Relaxed structures: amorphous Sb39Ag5Se56

A learned potential made each cell by melting and quenching, and DFT then relaxed it at 0 K.

A cell of the glass, with its volume free (5 Ag, 39 Sb and 56 Se atoms), relaxed in r2SCAN+rVV10:
100
Lattice="14.3763 0 0 0 14.3763 0 0 0 14.3763" pbc="T T T"
Sb 10.82 14.214 0.143
Se 1.934 4.852 0.588
Sb 2.337 2.339 1.107
Se 8.066 4.92 1.226
Sb 0.717 10.413 1.179
Se 8.953 10.759 1.229
Se 6.797 13.783 1.201
Sb 10.514 3.604 1.338
Se 2.53 8.55 1.424
Se 3.124 12.703 1.382
Se 12.631 1.374 1.514
Sb 6.856 2.582 1.495
Se 13.038 8.791 1.661
Sb 5.477 11.649 1.816
Sb 9.1 13.098 2.394
Se 5.959 7.898 2.557
Sb 8.532 8.55 2.551
Se 4.919 4.048 2.846
Se 11.041 6.281 2.765
Sb 13.694 6.522 2.845
Ag 2.484 5.754 2.89
Se 12.201 12.307 3.173
Se 8.286 1.943 3.596
Se 1.558 2.286 3.621
Sb 3.899 9.244 3.606
Sb 1.441 13 3.651
Sb 12.198 0.205 4.479
Sb 4.094 2.262 4.488
Sb 12.809 10.091 4.534
Se 1.053 10.555 4.581
Se 3.778 13.045 4.723
Sb 7.998 4.266 4.763
Se 2.926 7.186 4.938
Se 9.476 8.988 4.906
Se 11.877 3.406 5.016
Se 7.525 12.271 5.136
Sb 10.54 5.669 5.246
Se 13.685 7.166 5.338
Sb 5.247 5.973 5.457
Se 14.36 14.272 5.969
Se 5.649 9.526 6.283
Se 10.411 0.005 6.392
Se 4.063 3.938 6.525
Sb 6.445 14.156 6.485
Sb 8.069 10.169 6.829
Sb 0.121 4.554 6.94
Se 12.277 10.903 7.026
Se 8.5 3.451 7.154
Sb 10.92 2.447 7.276
Sb 3.991 12.867 7.321
Se 2.882 9.348 7.948
Se 3.282 0.919 7.996
Sb 5.569 7.441 7.969
Se 8.225 7.44 7.985
Sb 0.598 8.144 7.99
Sb 13.161 13.13 8.027
Se 12.411 5.56 8.194
Se 1.849 5.953 8.361
Se 14.307 2.563 8.801
Se 7.385 13.738 8.905
Se 1.03 12.243 9.001
Sb 11.314 8.609 9.111
Sb 6.802 1.891 9.576
Se 6.097 10.205 9.944
Se 10.409 10.961 9.877
Sb 1.756 0.26 10.034
Se 6.364 5.027 10.158
Sb 12.702 3.971 10.29
Se 13.664 9.064 10.287
Sb 10.198 14.26 10.253
Se 9.291 2.342 10.362
Sb 3.615 10.038 10.396
Ag 7.673 7.99 10.451
Sb 4.019 4.986 11.241
Se 10.701 7.1 11.181
Ag 6.52 12.426 11.229
Se 3.838 13.311 11.17
Se 12.348 0.503 11.542
Se 0.147 5.41 11.498
Se 3.463 7.743 11.754
Se 2.635 2.486 11.933
Sb 13.538 12.226 11.969
Se 6.533 1.54 12.17
Sb 13.036 7.377 12.374
Sb 9.675 10.697 12.364
Se 8.798 13.197 12.356
Sb 7.572 5.076 12.75
Sb 4.228 0.777 13.005
Se 7.606 7.712 13.021
Se 0.887 10.159 12.964
Ag 3.063 11.577 13.1
Se 0.64 13.618 13.649
Se 11.452 4.813 13.658
Se 5.117 4.888 13.651
Se 5.571 10.776 13.667
Se 11.855 11.15 13.703
Sb 14.286 1.754 13.875
Sb 5.084 8.101 13.918
Se 9.238 1.889 14.14
Ag 13.877 4.808 14.3

A cell of the glass, with its volume free (5 Ag, 39 Sb and 56 Se atoms), relaxed in r2SCAN+rVV10:
100
Lattice="14.4293 0 0 0 14.4293 0 0 0 14.4293" pbc="T T T"
Sb 12.748 8.178 0.039
Se 9.38 8.985 0.194
Sb 4.602 11.578 0.356
Sb 1.396 13.983 0.444
Sb 7.847 0.642 0.733
Sb 7.42 7.218 0.703
Se 0.176 9.848 0.802
Se 2.028 3.795 0.908
Sb 4.559 3.161 1.03
Se 11.489 11.512 1.315
Sb 11.403 14.206 1.287
Se 8.066 3.142 1.504
Se 4.081 9.27 1.464
Sb 2.58 6.265 1.575
Sb 10.61 3.392 1.856
Sb 8.943 11.114 1.941
Se 5.055 5.554 2.139
Sb 12.821 6.258 2.248
Se 10.226 5.915 2.386
Se 9.22 14.002 2.812
Se 3.961 1.741 3.146
Se 2.147 12.001 3.107
Se 6.086 12.589 3.567
Ag 11.751 10.403 3.681
Se 13.407 14.331 3.735
Sb 14.355 2.339 4.014
Se 1.615 6.09 3.977
Sb 6.21 0.766 4.057
Se 12.743 7.969 4.224
Sb 0.926 8.612 4.268
Se 4.648 9.367 4.713
Se 10.448 2.286 4.875
Se 6.83 3.662 4.981
Sb 4.052 11.893 4.95
Sb 0.897 13.219 5.096
Sb 7.242 6.582 5.245
Se 9.621 10.783 5.324
Se 12.347 3.603 5.369
Se 13.632 11.13 5.585
Se 1.593 1.784 5.821
Se 4.868 6.25 6.188
Sb 10.919 12.862 6.226
Se 5.325 0.597 6.511
Se 9.43 5.754 6.626
Sb 4.79 3.157 6.682
Sb 8.743 3.264 6.83
Se 1.488 8.213 6.802
Ag 10.738 9.073 6.78
Se 8.643 13.945 7.102
Se 7.391 8.556 7.15
Sb 4.686 8.733 7.222
Sb 0.723 4.491 7.776
Se 12.924 0.665 7.892
Se 12.513 7.707 7.905
Se 5.494 11.599 7.851
Sb 14.352 10.006 7.961
Se 1.805 12.262 8.011
Ag 1.304 0.446 8.298
Sb 12.569 3.196 8.44
Ag 10.296 1.048 8.542
Sb 8.093 11.713 8.485
Se 11.407 11.705 8.568
Se 6.338 3.68 8.754
Se 2.171 2.828 9.177
Sb 7.959 6.879 9.249
Sb 3.633 11.734 9.745
Sb 4.133 5.834 9.85
Sb 7.19 1.346 9.986
Se 9.424 8.902 10.004
Se 2.186 7.632 10.236
Se 3.879 14.27 10.178
Sb 0.213 5.945 10.267
Sb 11.894 7.901 10.437
Se 9.369 2.475 10.481
Se 5.808 7.747 10.533
Se 10.858 5.483 10.593
Sb 11.058 13.404 10.57
Sb 13.837 14.413 10.632
Se 7.696 12.8 10.802
Se 13.117 2.484 10.996
Se 0.034 10.192 11.314
Sb 1.459 3.669 11.647
Se 3.864 4.742 12.134
Se 11.108 11.276 12.101
Sb 8.525 10.642 12.37
Se 6.395 1.741 12.462
Se 5.216 10.283 12.574
Sb 4.802 14.109 12.593
Sb 1.518 8.927 12.97
Se 7.949 5.671 13.104
Sb 10.52 5.958 13.165
Se 2.341 12.063 13.412
Se 0.201 6.639 13.485
Ag 13.522 11.63 13.478
Se 13.615 14.302 13.488
Se 2.971 1.232 13.601
Se 9.958 0.421 13.659
Sb 4.917 7.962 13.773
Se 11.56 3.728 13.861
Se 7.649 12.174 14.388

A cell of the glass, with its volume free (5 Ag, 39 Sb and 56 Se atoms), relaxed in r2SCAN+rVV10:
100
Lattice="14.5173 0 0 0 14.5173 0 0 0 14.5173" pbc="T T T"
Se 12.833 13.071 0.038
Sb 9.017 4.479 0.25
Se 4.554 12.14 0.736
Sb 7.116 11.496 0.833
Se 13.083 5.241 0.99
Sb 1.992 8.233 0.997
Se 7.601 2.481 1.284
Se 9.01 8.353 1.502
Sb 9.319 0.485 1.645
Ag 11.489 7.108 1.638
Sb 5.824 7.359 1.866
Se 10.618 11.776 1.93
Se 1.075 12.319 2.124
Se 3.397 6.425 2.221
Sb 13.272 10.372 2.273
Sb 4.937 0.263 2.795
Sb 0.179 4.232 2.811
Se 2.643 1.708 2.944
Se 13.305 1.942 2.856
Se 0.44 8.378 3.045
Sb 3.561 10.544 3.241
Ag 0.552 0.037 3.297
Se 7.812 13.842 3.391
Sb 9.529 10.093 3.451
Se 9.987 3.034 3.597
Se 5.942 9.335 3.634
Sb 6.412 5.114 3.657
Se 11.618 8.597 3.871
Sb 9.258 5.457 4.409
Se 4.247 12.79 4.447
Se 13.406 5.309 4.819
Se 13.144 11.684 4.774
Se 5.628 1.685 4.883
Sb 12.049 2.439 5.123
Se 2.844 4.772 5.299
Se 11.154 14.443 5.426
Sb 3.098 2.161 5.483
Sb 8.695 0.619 5.643
Se 2.624 9.502 5.56
Sb 5.47 6.927 5.717
Sb 1.109 12.24 5.97
Sb 13.099 9.52 6.189
Ag 8.885 10.49 6.219
Se 0.389 0.274 6.304
Se 7.879 7.934 6.294
Se 7.732 12.782 6.584
Se 9.394 4.384 6.748
Ag 5.322 14.1 6.726
Sb 0.643 4.791 6.79
Se 1.011 7.282 7.319
Sb 4.282 10.161 7.488
Se 10.891 9.682 7.69
Se 5.875 5.258 7.777
Se 3.338 12.58 7.888
Se 14.389 11.156 8.008
Sb 8.245 6.226 8.276
Se 4.72 1.531 8.433
Se 13.215 2.522 8.645
Sb 13.731 14.501 8.631
Se 8.778 0.995 8.729
Sb 11.238 12.037 8.827
Se 12.241 6.122 8.987
Sb 7.32 13.404 9.194
Sb 6.728 2.646 9.526
Se 2.953 9.198 9.519
Sb 14.446 7.262 9.679
Se 10.115 3.746 10.193
Se 1.233 5.054 10.217
Se 9.048 11.74 10.249
Se 1.238 0.065 10.31
Sb 4.203 6.907 10.293
Sb 1.978 12.03 10.293
Se 6.579 8.001 10.469
Se 12.647 11.313 10.914
Sb 14.135 3.161 10.998
Se 4.221 3.762 11.139
Se 11.843 0.414 11.232
Sb 3.967 1.149 11.394
Sb 11.946 5.115 11.408
Se 4.368 12.481 11.361
Se 6.609 0.904 11.542
Sb 9.74 1.828 11.884
Sb 11.211 12.76 12.546
Se 9.708 7.472 12.593
Se 7.323 4.629 12.832
Se 3.716 7.023 12.836
Sb 7.12 7.393 12.956
Se 6.998 10.464 13.004
Se 1.31 11 13.034
Sb 4.124 10.599 13.133
Sb 3.996 4.26 13.731
Se 10.996 3.029 13.85
Sb 0.332 6.371 13.868
Se 3.584 1.502 14.026
Sb 10.265 9.647 13.996
Se 1.406 4.018 14.09
Sb 0.888 13.265 14.221
Se 8.058 13.698 14.229
Ag 6.023 0.873 14.294
Se 12.675 8.883 14.323

A cell of the glass, with its volume free (5 Ag, 39 Sb and 56 Se atoms), relaxed in r2SCAN+rVV10:
100
Lattice="14.345 0 0 0 14.345 0 0 0 14.345" pbc="T T T"
Se 10.094 2.196 0.156
Sb 10.928 7.657 0.512
Sb 3.335 13.393 0.481
Se 12.775 4.742 0.637
Se 5.531 7.858 0.677
Sb 7.576 14.337 0.837
Se 6.403 12.014 0.976
Se 0.829 12.846 1.113
Se 1.41 7.67 1.327
Ag 0.811 10.196 1.344
Sb 0.864 3.062 1.646
Sb 4.221 4.826 1.64
Se 9.245 9.237 1.662
Se 6.699 4.173 2.03
Sb 7.614 6.923 2.042
Sb 11.473 3.123 2.222
Se 3.341 2.54 2.565
Sb 3.827 8.557 2.584
Se 12.229 14.007 2.555
Se 6.125 0.387 3.009
Sb 13.989 6.814 3.037
Sb 0.35 0.065 3.165
Se 9.205 12.412 3.221
Se 10.125 5.081 3.299
Se 12.774 10.475 3.693
Se 0.64 4.583 3.804
Se 4.177 6.339 3.874
Se 9.736 1.559 4.193
Ag 5.799 2.9 4.214
Ag 8.459 10.009 4.281
Se 5.803 9.998 4.408
Sb 1.276 11.999 4.528
Sb 11.487 12.593 4.59
Sb 7.924 14.092 4.766
Se 3.359 13.576 4.852
Sb 8.635 3.792 5.026
Se 0.716 7.828 5.246
Se 7.8 6.964 5.372
Se 11.451 7.268 5.428
Sb 12.945 9.273 6.053
Se 13.29 1.872 6.173
Sb 5.58 8.105 6.169
Se 10.063 10.418 6.479
Se 4.927 2.653 6.608
Sb 4.554 12.075 6.618
Se 14.264 12.737 6.647
Sb 3.416 4.675 6.732
Se 2.747 10.145 6.676
Sb 12.668 4.299 7.152
Sb 9.54 7.896 7.177
Sb 1.262 1.259 7.318
Se 10.031 4.044 7.266
Ag 0.592 6.164 7.321
Se 9.819 14.217 7.589
Sb 8.169 12.114 7.799
Se 6.769 9.378 8.142
Sb 7.944 1.6 8.227
Se 1.542 3.758 8.373
Sb 1.342 11.44 8.489
Se 6.23 14.04 8.491
Se 4.404 6.039 8.79
Se 3.274 13.105 8.755
Sb 12.266 0.989 9.014
Se 11.859 6.949 9.068
Se 1.225 7.944 9.237
Se 0.416 0.262 9.638
Se 12.569 3.535 9.638
Se 11.882 11.719 9.694
Sb 5.954 4.155 9.847
Se 8.287 6.462 9.937
Sb 5.057 8.878 10.207
Sb 9.433 10.938 10.169
Se 4.124 2.337 10.439
Sb 13.299 8.569 10.776
Se 8.013 1.947 10.882
Sb 1.868 6.241 11.113
Sb 10.572 6.101 11.161
Sb 5.8 0.519 11.346
Se 5.907 11.132 11.308
Se 11.135 0.602 11.37
Sb 6.908 7.384 11.939
Sb 12.825 12.856 11.936
Sb 1.413 2.053 12.148
Sb 2.179 10.452 12.052
Se 5.664 5.107 12.288
Se 13.903 6.529 12.302
Se 10.754 8.498 12.301
Sb 8.97 12.74 12.368
Se 2.736 14.056 12.363
Se 3.185 8.042 12.546
Sb 12.061 2.854 12.909
Se 14.15 10.298 13.018
Sb 7.433 10.534 13.426
Se 13.821 1.11 13.745
Se 11.096 12.024 13.678
Ag 7.599 3.563 13.76
Se 2.048 4.051 13.759
Se 5.867 1.504 13.874
Se 3.527 10.854 14.242
Se 8.962 5.987 14.277

A cell of the glass, with its volume free (5 Ag, 39 Sb and 56 Se atoms), relaxed in r2SCAN+rVV10:
100
Lattice="14.2833 0 0 0 14.2833 0 0 0 14.2833" pbc="T T T"
Se 13.294 0.923 0.12
Sb 7.163 6.729 0.133
Se 7.175 13.879 0.063
Sb 13.607 3.49 0.237
Sb 9.802 13.738 0.304
Se 11.197 9.447 0.551
Sb 2.679 13.676 0.655
Ag 1.47 9.692 0.845
Se 9.559 5.889 0.998
Sb 7.135 3.19 1.387
Se 4.589 12.12 1.636
Se 1.224 3.145 1.981
Se 13.11 6.611 2.102
Se 8.559 11.33 2.079
Se 12.526 12.454 2.078
Se 6.403 8.261 2.153
Se 5.126 1.794 2.343
Sb 13.107 9.899 2.288
Sb 0.274 0.724 2.437
Se 2.499 7.889 2.419
Se 8.961 1.563 2.45
Sb 6.839 14.129 2.698
Sb 9.425 9.012 2.854
Sb 11.683 4.615 2.988
Sb 5.084 6.216 3.193
Se 7.366 4.763 3.48
Sb 3.768 10.547 3.615
Se 1.503 11.804 3.935
Se 12.671 1.176 4.318
Sb 1.066 7.247 4.45
Se 11.569 9.624 4.407
Se 13.691 4.285 4.635
Sb 12.183 12.897 4.613
Se 9.626 13.338 4.835
Se 2.734 1.221 5.045
Se 10.31 5.588 4.972
Se 2.497 5.139 5.102
Se 7.86 9.809 5.108
Se 5.013 12.013 5.509
Se 5.304 7.202 5.564
Se 6.696 0.907 5.8
Sb 5.879 3.401 5.84
Sb 2.677 13.07 6.047
Sb 9.821 2.718 6.353
Se 2.216 8.835 6.361
Sb 12.535 5.655 6.499
Sb 8.018 7.547 6.525
Sb 9.525 11.339 6.485
Sb 0.907 1.917 6.788
Sb 14.178 9.86 7.041
Sb 3.182 6.085 7.441
Ag 4.836 10.252 7.439
Se 7.822 4.078 7.465
Se 10.338 8.345 7.812
Sb 13.514 13.963 7.795
Se 11.758 3.559 7.888
Se 7.505 12.049 8.051
Se 4.428 3.801 8.184
Se 0.695 5.045 8.246
Sb 7.328 0.377 8.303
Se 9.903 0.825 8.26
Se 0.752 11.87 8.425
Se 6.531 8.408 8.451
Ag 5.975 5.886 8.885
Se 3.889 14.027 8.97
Se 13.525 8.764 9.349
Sb 2.272 1.791 9.411
Se 3.233 10.033 9.539
Sb 11.28 11.776 9.661
Sb 9.413 9.449 9.969
Sb 11.258 5.959 10.078
Se 14.23 0.578 10.164
Sb 14.274 6.319 10.414
Sb 8.753 3.418 10.748
Se 3.257 6.442 10.905
Sb 9.139 13.31 10.922
Ag 12.828 2.575 11.053
Sb 3.454 12.407 11.053
Se 7.303 5.593 11.232
Sb 4.948 8.837 11.151
Sb 0.445 10.296 11.378
Se 5.885 11.518 11.375
Se 11.106 8.161 11.495
Sb 5.147 4.009 11.764
Se 12.597 11.717 11.873
Se 11.026 4.2 12.042
Se 7.037 2.129 12.161
Se 10.481 0.745 12.328
Ag 2.592 2.235 12.345
Se 0.665 3.912 12.316
Se 4.077 0.272 12.929
Se 7.827 8.638 12.889
Se 9.357 11.555 12.905
Se 0.13 8.275 13.051
Sb 2.575 6.683 13.408
Se 3.915 8.944 13.588
Se 1.058 11.942 13.964
Sb 11.704 6.949 14.136
Sb 6.997 10.994 14.078
Se 4.51 4.654 14.175

A cell of the glass, with its volume free (5 Ag, 39 Sb and 56 Se atoms), relaxed in r2SCAN+rVV10:
100
Lattice="14.4251 0 0 0 14.4251 0 0 0 14.4251" pbc="T T T"
Se 9.24 6.821 0.337
Se 1.572 4.902 0.715
Se 10.268 0.998 0.846
Se 1.046 13.01 0.848
Sb 12.906 12.704 0.92
Sb 6.856 12.161 0.985
Sb 2.512 2.403 1.077
Se 8.955 10.54 1.123
Se 3.609 7.663 1.594
Sb 1.809 9.641 1.603
Se 12.7 10.23 1.663
Se 4.044 14.143 1.677
Sb 6.074 5.234 1.885
Sb 12.21 2.312 2.046
Sb 5.894 8.646 2.408
Sb 5.99 1.296 2.517
Se 8.068 3.583 2.485
Se 5.101 11.095 2.703
Se 4.253 3.609 2.863
Se 8 13.571 2.953
Se 1.099 1.948 3.247
Sb 10.784 4.572 3.185
Se 10.843 7.939 3.44
Sb 1.343 13.799 3.374
Sb 10.914 10.577 3.62
Se 13.097 13.232 3.669
Se 0.707 8.479 3.879
Sb 11.216 0.769 4.278
Se 13.226 4.921 4.346
Sb 2.221 6.46 4.424
Se 4.556 7.497 5.066
Sb 6.862 12.48 5.057
Se 8.001 9.668 5.191
Se 9.967 3.29 5.34
Se 5.061 0.176 5.373
Sb 12.456 7.723 5.527
Sb 8.528 7.166 5.596
Se 3.025 11.341 5.575
Se 12.278 10.396 5.94
Ag 0.529 10.514 5.888
Se 13.041 1.312 6.013
Se 9.124 13.052 6.331
Se 5.926 4.041 6.383
Sb 12.386 3.772 6.541
Se 1.459 -0.001 6.654
Sb 4.531 9.519 6.737
Se 0.996 3.572 6.874
Sb 0.886 6.22 7.009
Sb 6.377 1.597 7.109
Se 10.558 7.032 7.21
Sb 9.244 10.793 7.654
Sb 3.418 13.06 7.686
Sb 14.25 12.695 7.82
Se 7.129 7.286 7.87
Se 2.346 8.964 7.992
Sb 7.521 4.792 8.358
Sb 3.217 6.588 8.645
Se 6.866 11.546 8.652
Se 4.335 1.61 8.771
Sb 11.746 14.229 8.937
Se 13.283 8.549 9.131
Se 8.658 1.275 9.525
Sb 1.265 3.675 9.489
Se 1.706 12.243 9.555
Se 10.724 11.981 9.673
Se 13.276 4.649 9.817
Se 0.445 1.277 9.865
Ag 6.867 13.938 9.978
Se 5.83 4.81 10.362
Ag 12.72 10.54 10.613
Se 5.116 8.783 10.658
Sb 5.69 2.209 10.945
Sb 13.877 6.92 10.927
Se 2.127 6.661 11.04
Sb 6.552 10.881 11.184
Se 4.817 12.931 11.232
Se 9.761 5.549 11.311
Se 11.989 0.581 11.465
Se 9.463 9.233 11.668
Sb 9.53 0.982 11.936
Sb 1.753 0.567 11.966
Se 3.313 2.675 12.175
Sb 1.017 10.042 12.234
Sb 7.872 7.035 12.541
Se 13.766 11.944 12.536
Se 8.448 13.022 12.604
Sb 11.216 6.8 13.046
Sb 4.165 8.347 13.091
Sb -0.001 4.177 13.171
Ag 3.394 5.359 13.21
Sb 10.175 11.164 13.277
Se 3.188 10.761 13.632
Ag 4.65 13.585 13.674
Se 0.131 1.623 13.831
Se 5.951 4.976 13.766
Se 0.452 8.341 14.193
Se 6.407 9.131 14.159
Se 12.141 4.636 14.298
Se 6.616 1.315 14.366
Sb 8.705 2.921 14.404
